Relaxed point defects in BaTi2O5 (Pnma)

Each is one defect in a periodic cell, named by the atoms that it adds and removes. Nearby atoms may have rearranged, and its site needn't be the most stable one. Unless it was free, the lattice is the bulk crystal's, which may come from another functional.

Ti in place of one O atom (Ba12O59Ti25, charge +4), loosely relaxed in r2SCAN:
96
Lattice="-10.3043 0 0 0 0 -10.9147 0 -11.7555 0" pbc="T T T"
O -7.231 -10.777 -10.172
O -1.005 -8.91 -10.166
O -3.123 -10.756 -10.05
O -7.019 -6.876 -10.101
O -0.982 -4.821 -10.127
O -7.01 -2.933 -10.061
O -1.048 -0.906 -10.135
O -3.032 -6.846 -10.017
O -3.094 -2.909 -10.023
Ti -6.71 -4.945 -9.865
Ti -6.708 -0.978 -9.871
Ti -6.75 -8.765 -9.828
Ti -2.718 -8.8 -9.797
Ti -2.699 -4.893 -9.777
Ti -2.766 -0.946 -9.783
O -5.107 -8.861 -9.285
O -5.056 -4.914 -9.317
O -5.08 -0.908 -9.309
Ba -9.847 -6.874 -8.998
Ba -9.798 -2.889 -8.915
Ba -9.858 -10.787 -8.781
O -7.927 -4.924 -8.477
O -7.93 -8.854 -8.412
O -7.859 -0.939 -8.39
O -2.701 -8.786 -7.903
O -2.702 -4.867 -7.876
O -2.714 -0.997 -7.877
Ba -4.649 -10.747 -7.377
Ba -4.639 -6.847 -7.388
Ba -4.699 -2.969 -7.425
O -10.146 -4.899 -7.075
O -10.17 -8.822 -6.976
O -10.186 -0.955 -6.921
Ti -7.964 -4.962 -6.579
Ti -7.937 -8.856 -6.498
Ti -1.528 -8.763 -6.457
Ti -1.478 -4.91 -6.473
Ti -7.877 -0.952 -6.493
Ti -1.56 -0.983 -6.417
O -1.873 -10.755 -6.254
O -8.297 -6.899 -6.263
O -6.245 -4.932 -6.273
O -8.292 -2.916 -6.325
O -8.312 -10.797 -6.224
O -6.211 -8.807 -6.236
O -1.766 -6.837 -6.228
O -1.722 -2.937 -6.202
O -6.151 -0.98 -6.201
O -4.186 -10.649 -4.687
O -4.07 -6.779 -4.664
O -4.07 -3.136 -4.727
O -2.067 -8.781 -4.556
O -8.598 -4.917 -4.633
O -8.504 -8.897 -4.512
O -1.902 -4.895 -4.531
Ti -8.806 -3.052 -4.499
O -2.289 -0.977 -4.545
Ti -2.447 -10.694 -4.418
Ti -8.83 -6.911 -4.393
Ti -2.356 -3.01 -4.369
O -8.376 -0.927 -4.429
Ti -8.953 -10.786 -4.34
Ti -2.348 -6.815 -4.31
O -0.338 -10.851 -3.976
O -0.166 -6.892 -3.78
O -0.092 -2.769 -3.767
Ba -5.189 -1.062 -3.706
Ba -5.579 -8.66 -3.63
Ba -5.677 -4.942 -3.607
O -7.461 -2.898 -3.142
O -7.586 -6.843 -3.033
O -8.434 -10.948 -2.397
O -2.545 -10.669 -2.411
O -2.434 -6.846 -2.377
O -2.497 -2.966 -2.401
Ti -8.285 -1.276 -2.373
Ba -0.523 -8.805 -1.952
Ba -0.406 -4.848 -1.908
Ba -1.007 -0.918 -1.936
O -5.34 -10.691 -1.803
O -5.323 -6.79 -1.574
O -5.318 -3.031 -1.595
Ti -7.057 -10.71 -1.119
Ti -7.57 -6.864 -1.126
Ti -7.159 -2.993 -1.064
O -9.127 -2.336 -1.123
Ti -3.671 -10.695 -0.993
Ti -3.672 -6.821 -0.99
Ti -3.642 -2.99 -0.954
O -6.897 -0.947 -1.001
O -7.181 -8.821 -0.895
O -7.35 -4.903 -0.86
O -9.297 -6.918 -0.825
O -3.448 -0.949 -0.791
O -3.463 -8.798 -0.743
O -3.369 -4.878 -0.737

Ti in place of one O atom (Ba12O59Ti25, charge +6), loosely relaxed in r2SCAN:
96
Lattice="-10.3043 0 0 0 0 -10.9147 0 -11.7555 0" pbc="T T T"
O -0.875 -9.191 -10.317
O -0.866 -0.601 -10.32
O -3.127 -10.777 -10.197
O -7.035 -10.776 -10.081
O -6.793 -6.874 -10.149
O -3.062 -6.915 -10.143
O -1.074 -4.899 -10.14
O -6.793 -2.922 -10.149
O -3.061 -2.882 -10.143
Ti -6.713 -8.746 -9.876
Ti -6.581 -4.898 -9.898
Ti -6.715 -1.051 -9.877
Ti -3.161 -8.745 -9.825
Ti -2.787 -4.898 -9.838
Ti -3.164 -1.051 -9.826
O -4.967 -8.872 -9.311
O -4.93 -4.898 -9.302
O -4.969 -0.925 -9.309
Ba -9.911 -6.879 -8.997
Ba -9.913 -2.917 -8.998
Ba -9.563 -10.774 -8.617
O -7.887 -4.898 -8.581
O -7.84 -8.751 -8.453
O -7.841 -1.046 -8.453
O -2.624 -8.844 -8.054
O -2.623 -0.951 -8.056
O -2.672 -4.898 -7.928
Ba -4.655 -10.775 -7.378
Ba -4.617 -6.812 -7.317
Ba -4.617 -2.986 -7.316
O -10.142 -4.898 -7.061
O -10.182 -8.867 -6.931
O -10.181 -0.928 -6.931
Ti -7.88 -4.898 -6.676
Ti -7.812 -8.777 -6.508
Ti -1.55 -8.772 -6.481
Ti -1.49 -4.898 -6.492
Ti -7.812 -1.019 -6.509
Ti -1.55 -1.024 -6.482
O -8.189 -6.868 -6.37
O -8.189 -2.928 -6.371
O -8.122 -10.776 -6.319
O -1.845 -6.877 -6.288
O -6.162 -4.898 -6.348
O -1.845 -2.919 -6.288
O -2.117 -10.776 -6.186
O -6.08 -8.833 -6.234
O -6.081 -0.964 -6.235
O -8.416 -4.898 -4.723
O -8.427 -8.849 -4.636
O -2.026 -8.833 -4.563
O -4.115 -6.866 -4.629
O -2.089 -4.898 -4.603
O -4.114 -2.929 -4.629
O -2.024 -0.964 -4.564
O -8.427 -0.948 -4.637
Ti -8.784 -10.776 -4.475
Ti -8.775 -6.779 -4.509
Ti -8.775 -3.017 -4.509
Ti -2.089 -10.776 -4.315
Ti -2.383 -6.836 -4.349
Ti -2.383 -2.96 -4.349
O -0.2 -10.776 -4.091
O -0.139 -6.774 -4
O -0.139 -3.023 -4
Ba -5.676 -8.714 -3.581
Ba -5.685 -4.899 -3.601
Ba -5.677 -1.082 -3.581
O -3.745 -10.776 -3.415
O -7.668 -6.883 -3.013
O -7.668 -2.913 -3.013
O -8.241 -10.776 -2.643
O -2.346 -6.935 -2.43
O -2.346 -2.862 -2.43
Ba -0.047 -8.629 -2.189
Ba -0.047 -1.168 -2.188
Ba -0.515 -4.898 -1.914
O -1.705 -10.776 -1.837
O -5.556 -10.776 -1.696
O -5.299 -6.877 -1.713
O -5.298 -2.919 -1.714
Ti -3.692 -10.776 -1.526
Ti -7.219 -10.776 -1.077
Ti -7.516 -6.793 -1.115
Ti -3.645 -6.839 -1.141
Ti -7.516 -3.003 -1.116
Ti -3.645 -2.957 -1.141
O -3.544 -8.919 -0.891
O -7.098 -4.898 -0.883
O -3.393 -4.898 -0.851
O -3.543 -0.878 -0.89
O -7.386 -8.845 -0.79
O -7.387 -0.951 -0.789
O -9.22 -6.745 -0.722
O -9.22 -3.053 -0.722
Ti -1.434 -10.776 -0.006

Ti in place of one O atom (Ba12O59Ti25, charge +3, atomic moments summing to 0.9 μB), loosely relaxed in r2SCAN:
96
Lattice="-10.3043 0 0 0 0 -10.9147 0 -11.7555 0" pbc="T T T"
Ti -5.226 -10.776 -10.259
O -3.131 -10.776 -10.177
O -0.996 -8.751 -10.165
O -0.995 -1.045 -10.167
O -6.787 -6.835 -10.144
O -1.123 -4.898 -10.129
O -6.785 -2.961 -10.145
O -3.184 -6.894 -10.031
O -3.184 -2.902 -10.032
Ti -6.874 -8.676 -9.9
Ti -6.6 -4.898 -9.888
Ti -6.875 -1.12 -9.901
Ti -2.693 -8.754 -9.843
Ti -2.84 -4.898 -9.794
Ti -2.691 -1.042 -9.844
O -5.199 -9.191 -9.24
O -4.98 -4.898 -9.232
O -5.202 -0.603 -9.238
Ba -9.877 -6.803 -8.951
Ba -9.878 -2.994 -8.95
Ba -10.007 -10.776 -8.898
O -8.055 -8.9 -8.568
O -8.056 -0.898 -8.568
O -7.879 -4.897 -8.549
O -2.719 -8.868 -7.944
O -2.726 -4.897 -7.879
O -2.718 -0.928 -7.945
Ba -4.629 -6.873 -7.363
Ba -4.628 -2.921 -7.364
O -10.188 -8.796 -7.013
O -10.184 -4.899 -7.039
O -10.189 -0.999 -7.013
Ba -4.557 -10.777 -6.939
Ti -7.956 -8.812 -6.578
Ti -7.885 -4.898 -6.62
Ti -7.957 -0.985 -6.579
Ti -1.53 -8.782 -6.465
Ti -1.53 -4.898 -6.458
Ti -1.531 -1.013 -6.465
O -8.259 -10.776 -6.371
O -8.255 -6.857 -6.408
O -8.256 -2.94 -6.408
O -6.212 -8.809 -6.322
O -1.844 -6.862 -6.259
O -6.159 -4.898 -6.308
O -1.842 -2.934 -6.259
O -6.213 -0.988 -6.322
O -1.854 -10.775 -6.217
O -8.479 -8.806 -4.696
O -8.477 -4.898 -4.727
O -8.479 -0.992 -4.696
O -2 -8.814 -4.563
O -4.132 -6.907 -4.645
O -2.101 -4.898 -4.569
O -4.132 -2.888 -4.645
O -2.001 -0.983 -4.563
Ti -8.735 -10.776 -4.472
Ti -8.809 -6.823 -4.498
Ti -8.809 -2.974 -4.498
Ti -2.215 -10.776 -4.307
Ti -2.403 -6.862 -4.335
Ti -2.402 -2.934 -4.335
O -4.005 -10.776 -4.248
O -0.074 -10.776 -3.922
O -0.141 -6.819 -3.9
O -0.141 -2.978 -3.9
Ba -5.633 -4.898 -3.582
Ba -5.716 -8.793 -3.53
Ba -5.716 -1.004 -3.531
O -7.541 -10.776 -3.018
O -7.63 -6.841 -3.043
O -7.63 -2.956 -3.043
O -1.998 -10.776 -2.365
O -2.413 -6.858 -2.411
O -2.413 -2.938 -2.411
Ba -0.281 -8.741 -1.943
Ba -0.529 -4.899 -1.929
Ba -0.28 -1.055 -1.943
O -5.302 -6.925 -1.661
O -5.303 -2.87 -1.662
O -5.234 -10.777 -1.256
Ti -3.341 -10.776 -1.207
Ti -7.526 -6.795 -1.152
Ti -7.526 -3.001 -1.153
Ti -7.589 -10.775 -1.097
Ti -3.663 -6.856 -1.053
Ti -3.663 -2.94 -1.053
O -7.365 -8.806 -0.85
O -7.084 -4.898 -0.906
O -3.335 -8.843 -0.832
O -3.462 -4.898 -0.779
O -7.369 -0.991 -0.85
O -3.335 -0.954 -0.832
O -9.222 -6.724 -0.73
O -9.222 -3.074 -0.73
O -9.274 -10.775 -0.644

Ti in place of one O atom (Ba12O59Ti25, charge +1, atomic moments summing to 0.9 μB), loosely relaxed in r2SCAN:
96
Lattice="-10.3043 0 0 0 0 -10.9147 0 -11.7555 0" pbc="T T T"
Ti -5.218 -10.777 -10.324
O -6.852 -6.821 -10.16
O -6.84 -2.972 -10.165
O -1.012 -8.755 -10.128
O -1.114 -4.899 -10.1
O -1.012 -1.042 -10.128
O -3.088 -10.778 -10.049
O -3.18 -6.883 -10.008
O -3.181 -2.914 -10.009
Ti -6.861 -8.7 -9.932
Ti -6.621 -4.894 -9.93
Ti -6.862 -1.091 -9.934
Ti -2.717 -8.774 -9.803
Ti -2.838 -4.898 -9.788
Ti -2.717 -1.023 -9.802
O -5.155 -9.108 -9.327
O -4.994 -4.899 -9.268
O -5.153 -0.688 -9.325
Ba -9.85 -6.807 -8.963
Ba -9.854 -2.989 -8.96
Ba -9.976 -10.776 -8.902
O -8.031 -8.896 -8.561
O -7.886 -4.894 -8.556
O -8.032 -0.902 -8.561
O -2.738 -8.834 -7.892
O -2.748 -4.896 -7.859
O -2.736 -0.964 -7.892
Ba -4.654 -6.868 -7.38
Ba -4.655 -2.927 -7.383
O -10.199 -4.9 -7.053
Ba -4.569 -10.777 -7.043
O -10.188 -8.791 -7.017
O -10.188 -1.004 -7.016
Ti -7.938 -8.818 -6.59
Ti -7.888 -4.899 -6.631
Ti -7.939 -0.98 -6.591
Ti -1.537 -4.898 -6.45
O -8.241 -10.776 -6.384
Ti -1.526 -8.789 -6.448
O -8.245 -6.857 -6.425
O -8.248 -2.94 -6.424
Ti -1.526 -1.006 -6.447
O -6.193 -8.809 -6.323
O -6.158 -4.898 -6.307
O -6.194 -0.988 -6.322
O -1.834 -10.776 -6.221
O -1.834 -6.858 -6.238
O -1.83 -2.938 -6.237
O -8.473 -8.8 -4.708
O -8.493 -4.898 -4.749
O -8.474 -0.997 -4.708
O -2.011 -8.815 -4.553
O -4.13 -6.901 -4.631
O -2.092 -4.899 -4.551
O -4.129 -2.895 -4.631
O -2.01 -0.981 -4.552
Ti -8.726 -10.776 -4.464
Ti -8.801 -6.83 -4.5
Ti -8.801 -2.965 -4.5
O -4.046 -10.776 -4.39
Ti -2.263 -10.776 -4.294
Ti -2.4 -6.867 -4.319
Ti -2.399 -2.929 -4.319
O -0.069 -10.776 -3.908
O -0.133 -6.834 -3.884
O -0.133 -2.963 -3.883
Ba -5.734 -8.809 -3.497
Ba -5.662 -4.899 -3.548
Ba -5.734 -0.986 -3.5
O -7.624 -6.826 -3.064
O -7.623 -2.97 -3.064
O -7.564 -10.775 -3.025
O -2.066 -10.774 -2.392
O -2.398 -6.877 -2.398
O -2.397 -2.921 -2.398
Ba -0.261 -8.784 -1.92
Ba -0.521 -4.9 -1.927
Ba -0.26 -1.011 -1.919
O -5.28 -6.911 -1.651
O -5.279 -2.884 -1.655
O -5.264 -10.779 -1.353
Ti -3.374 -10.78 -1.128
Ti -7.549 -6.813 -1.137
Ti -7.548 -2.982 -1.139
Ti -7.524 -10.775 -1.03
Ti -3.648 -6.868 -1.031
O -7.088 -4.898 -0.957
Ti -3.647 -2.932 -1.032
O -7.361 -8.77 -0.947
O -7.37 -1.027 -0.947
O -3.34 -8.833 -0.786
O -3.422 -4.899 -0.778
O -3.337 -0.965 -0.789
O -9.263 -6.73 -0.741
O -9.261 -3.07 -0.74
O -9.238 -10.775 -0.574

Ti in place of one O atom (Ba12O59Ti25, charge +5, atomic moments summing to 0.9 μB), loosely relaxed in r2SCAN:
96
Lattice="-10.3043 0 0 0 0 -10.9147 0 -11.7555 0" pbc="T T T"
O -7.137 -10.79 -10.193
O -1.007 -8.905 -10.167
O -7.002 -6.873 -10.106
O -0.984 -4.826 -10.133
O -6.982 -2.926 -10.116
O -1.048 -0.907 -10.147
O -3.123 -10.756 -10.049
O -3.038 -6.845 -10.016
O -3.094 -2.91 -10.026
Ti -6.73 -8.758 -9.813
Ti -2.719 -8.795 -9.793
Ti -6.7 -4.97 -9.836
Ti -2.699 -4.895 -9.777
Ti -6.711 -0.978 -9.847
Ti -2.764 -0.947 -9.786
O -5.094 -8.849 -9.267
O -5.058 -4.911 -9.285
O -5.089 -0.922 -9.286
Ba -9.862 -6.876 -9.001
Ba -9.839 -2.888 -8.91
Ba -9.89 -10.784 -8.775
O -7.928 -4.898 -8.483
O -7.925 -8.876 -8.424
O -7.862 -0.945 -8.403
O -2.687 -8.791 -7.9
O -2.687 -4.864 -7.878
O -2.701 -0.991 -7.882
Ba -4.634 -10.752 -7.368
Ba -4.608 -6.844 -7.372
Ba -4.672 -2.966 -7.403
O -10.136 -4.899 -7.065
O -10.155 -8.815 -6.969
O -10.178 -0.957 -6.919
Ti -7.964 -4.964 -6.581
Ti -7.934 -8.848 -6.508
Ti -1.516 -8.76 -6.453
Ti -1.472 -4.911 -6.468
Ti -7.892 -0.955 -6.487
Ti -1.552 -0.98 -6.415
O -8.29 -6.898 -6.264
O -6.248 -4.93 -6.278
O -8.298 -2.913 -6.316
O -8.324 -10.798 -6.224
O -1.855 -10.753 -6.249
O -6.211 -8.808 -6.248
O -1.761 -6.836 -6.226
O -1.722 -2.935 -6.201
O -6.173 -0.979 -6.198
O -4.182 -10.654 -4.692
O -4.069 -6.773 -4.673
O -4.072 -3.127 -4.728
O -2.072 -8.778 -4.556
O -8.591 -4.919 -4.628
O -8.491 -8.894 -4.51
O -1.903 -4.893 -4.528
Ti -8.818 -3.069 -4.503
O -2.275 -0.975 -4.543
Ti -8.956 -10.754 -4.365
Ti -2.443 -10.693 -4.419
Ti -8.832 -6.91 -4.392
Ti -2.359 -3.007 -4.369
O -8.406 -0.916 -4.422
Ti -2.348 -6.814 -4.312
O -0.329 -10.822 -3.959
O -0.165 -6.893 -3.781
O -0.092 -2.774 -3.766
Ba -5.558 -8.665 -3.65
Ba -5.19 -1.059 -3.693
Ba -5.654 -4.939 -3.622
O -7.465 -2.877 -3.135
O -7.583 -6.843 -3.034
O -8.402 -10.981 -2.415
O -2.552 -10.671 -2.408
O -2.448 -6.843 -2.378
O -2.513 -2.966 -2.396
Ti -8.329 -1.278 -2.394
Ba -0.552 -8.798 -1.944
Ba -0.446 -4.855 -1.907
Ba -1.029 -0.923 -1.934
O -5.35 -10.683 -1.803
O -5.337 -6.798 -1.572
O -5.34 -3.037 -1.597
Ti -7.049 -10.674 -1.13
Ti -7.565 -6.873 -1.14
Ti -7.155 -3.058 -1.073
O -9.108 -2.365 -1.143
Ti -3.671 -10.693 -0.988
Ti -3.683 -6.821 -0.987
O -6.94 -0.942 -1.021
O -7.202 -8.827 -0.89
O -7.336 -4.903 -0.855
Ti -3.652 -2.991 -0.95
O -9.286 -6.91 -0.829
O -3.471 -0.95 -0.787
O -3.471 -8.798 -0.739
O -3.391 -4.877 -0.733

Ti in place of one Ba atom (Ba11O60Ti25, charge +2), loosely relaxed in r2SCAN:
96
Lattice="-10.3043 0 0 0 0 -10.9147 0 -11.7555 0" pbc="T T T"
O -6.909 -6.884 -10.156
O -6.876 -2.965 -10.157
O -1.176 -0.602 -10.241
O -6.608 -10.804 -10.132
O -0.97 -4.895 -10.087
O -2.988 -2.91 -10.071
O -3.4 -10.798 -10.017
O -2.883 -6.936 -10.038
Ti -6.621 -8.815 -9.871
Ti -6.616 -4.93 -9.903
Ti -6.629 -1.031 -9.871
O -1.043 -9.531 -9.843
Ti -2.69 -4.933 -9.786
Ti -3.092 -0.999 -9.827
Ti -2.948 -8.892 -9.702
Ti -0.104 -11.075 -9.584
O -4.91 -8.726 -9.286
O -4.957 -4.942 -9.321
O -4.956 -1.106 -9.216
Ba -9.795 -6.978 -8.977
Ba -9.782 -2.914 -8.996
O -7.815 -8.875 -8.515
O -7.85 -4.917 -8.525
O -7.803 -0.989 -8.492
O -2.718 -8.761 -7.854
O -2.672 -4.849 -7.868
O -2.764 -0.964 -7.895
O -0.077 -0.378 -7.81
Ba -4.692 -10.765 -7.296
Ba -4.626 -6.8 -7.307
Ba -4.628 -3.001 -7.314
O -10.102 -4.929 -7.141
O -10.108 -8.827 -6.989
Ti -1.453 -0.813 -6.67
Ti -7.916 -8.857 -6.582
Ti -7.946 -4.905 -6.586
Ti -7.841 -0.934 -6.571
Ti -1.425 -4.848 -6.492
Ti -1.458 -8.789 -6.449
O -8.341 -2.884 -6.391
O -8.139 -10.781 -6.267
O -1.867 -10.726 -6.256
O -6.175 -8.775 -6.281
O -8.25 -6.86 -6.345
O -1.533 -2.828 -6.308
O -1.736 -6.828 -6.24
O -6.217 -4.86 -6.247
O -6.146 -1.019 -6.197
O -8.55 -4.883 -4.693
O -4.011 -2.896 -4.693
O -8.64 -0.955 -4.744
O -1.97 -0.918 -4.664
O -4.144 -10.769 -4.616
O -8.459 -8.826 -4.642
O -2.036 -8.795 -4.563
O -4.078 -6.816 -4.63
O -1.977 -4.844 -4.616
Ti -8.81 -2.929 -4.465
Ti -8.826 -10.752 -4.403
Ti -8.791 -6.859 -4.446
Ti -2.34 -6.816 -4.361
Ti -2.274 -2.849 -4.417
Ti -2.405 -10.776 -4.346
O -0.186 -10.707 -3.86
O -0.123 -6.881 -3.825
O -0.131 -2.922 -3.806
Ba -5.7 -8.783 -3.583
Ba -5.65 -4.905 -3.554
Ba -5.614 -1.005 -3.494
O -7.594 -2.893 -3.052
O -7.583 -6.843 -3.024
O -7.847 -10.848 -2.817
O -2.456 -10.839 -2.395
O -2.381 -6.869 -2.41
O -2.4 -2.859 -2.439
Ba -0.421 -0.954 -1.988
Ba -0.537 -8.838 -1.914
Ba -0.48 -4.891 -1.922
O -5.378 -10.704 -1.667
O -5.265 -3.015 -1.658
O -5.244 -6.927 -1.596
Ti -7.577 -6.871 -1.109
Ti -7.536 -2.972 -1.121
Ti -3.613 -2.996 -1.067
Ti -7.45 -10.811 -0.958
Ti -3.72 -10.756 -1.038
Ti -3.591 -6.885 -1.023
O -7.236 -4.925 -0.892
O -7.315 -8.879 -0.808
O -3.266 -8.85 -0.753
O -9.304 -6.912 -0.786
O -3.316 -4.925 -0.764
O -9.258 -2.907 -0.783
O -7.173 -0.992 -0.844
O -3.563 -0.984 -0.769
O -9.227 -10.964 -0.111

Ti in place of one Ba atom (Ba11O60Ti25, charge +1, atomic moments summing to 0.9 μB), loosely relaxed in r2SCAN:
96
Lattice="-10.3043 0 0 0 0 -10.9147 0 -11.7555 0" pbc="T T T"
O -1.162 -0.626 -10.251
O -6.908 -6.873 -10.15
O -6.879 -2.976 -10.151
O -6.561 -10.799 -10.122
O -0.96 -4.892 -10.085
O -2.993 -2.93 -10.081
O -3.4 -10.798 -10.015
O -2.893 -6.91 -10.048
Ti -6.629 -8.824 -9.877
Ti -6.623 -4.929 -9.905
Ti -6.638 -1.019 -9.882
O -1.017 -9.527 -9.847
Ti -2.691 -4.926 -9.797
Ti -3.103 -0.984 -9.824
Ti -2.962 -8.907 -9.703
Ti -0.107 -11.084 -9.592
O -4.915 -8.702 -9.289
O -4.963 -4.939 -9.316
O -4.965 -1.122 -9.223
Ba -9.816 -6.988 -8.977
Ba -9.79 -2.911 -8.998
O -7.83 -8.872 -8.514
O -7.866 -4.919 -8.526
O -7.819 -0.982 -8.495
O -2.673 -4.851 -7.865
O -2.774 -0.965 -7.883
O -2.713 -8.76 -7.843
O -0.086 -0.384 -7.805
Ba -4.7 -10.759 -7.32
Ba -4.618 -6.811 -7.321
Ba -4.629 -2.995 -7.333
O -10.108 -4.93 -7.137
O -10.11 -8.821 -6.978
Ti -1.458 -0.814 -6.666
Ti -7.915 -8.856 -6.588
Ti -7.946 -4.909 -6.594
Ti -7.841 -0.934 -6.579
Ti -1.431 -4.849 -6.489
Ti -1.463 -8.791 -6.444
O -8.339 -2.886 -6.397
O -8.131 -10.781 -6.267
O -6.173 -8.774 -6.282
O -8.245 -6.86 -6.348
O -6.215 -4.86 -6.256
O -1.54 -2.833 -6.3
O -1.865 -10.726 -6.246
O -1.739 -6.826 -6.227
O -6.145 -1.021 -6.201
O -8.644 -0.959 -4.751
O -8.549 -4.885 -4.7
O -4.016 -2.894 -4.69
O -1.971 -0.919 -4.654
O -4.148 -10.771 -4.615
O -8.458 -8.821 -4.646
O -2.045 -8.796 -4.553
O -4.082 -6.815 -4.623
O -1.985 -4.842 -4.607
Ti -8.809 -2.929 -4.468
Ti -8.823 -10.751 -4.398
Ti -8.79 -6.861 -4.446
Ti -2.344 -6.816 -4.35
Ti -2.279 -2.848 -4.407
Ti -2.409 -10.776 -4.341
O -0.186 -10.702 -3.849
O -0.122 -6.882 -3.82
O -0.129 -2.928 -3.804
Ba -5.708 -8.787 -3.57
Ba -5.655 -4.909 -3.548
Ba -5.622 -1 -3.48
O -7.593 -2.901 -3.061
O -7.586 -6.837 -3.026
O -7.839 -10.847 -2.832
O -2.447 -10.843 -2.393
O -2.369 -6.869 -2.404
O -2.389 -2.854 -2.435
Ba -0.409 -0.948 -1.988
Ba -0.54 -8.843 -1.897
Ba -0.475 -4.893 -1.915
O -5.37 -10.701 -1.674
O -5.263 -3.028 -1.662
O -5.241 -6.914 -1.602
Ti -7.572 -6.879 -1.097
Ti -7.521 -2.964 -1.115
Ti -3.61 -2.989 -1.062
Ti -3.714 -10.76 -1.037
Ti -3.587 -6.884 -1.016
Ti -7.436 -10.81 -0.946
O -7.234 -4.925 -0.896
O -7.146 -1.008 -0.866
O -7.291 -8.856 -0.826
O -3.277 -8.849 -0.762
O -9.307 -6.914 -0.783
O -3.311 -4.923 -0.778
O -9.253 -2.904 -0.787
O -3.583 -0.986 -0.779
O -9.214 -10.969 -0.111
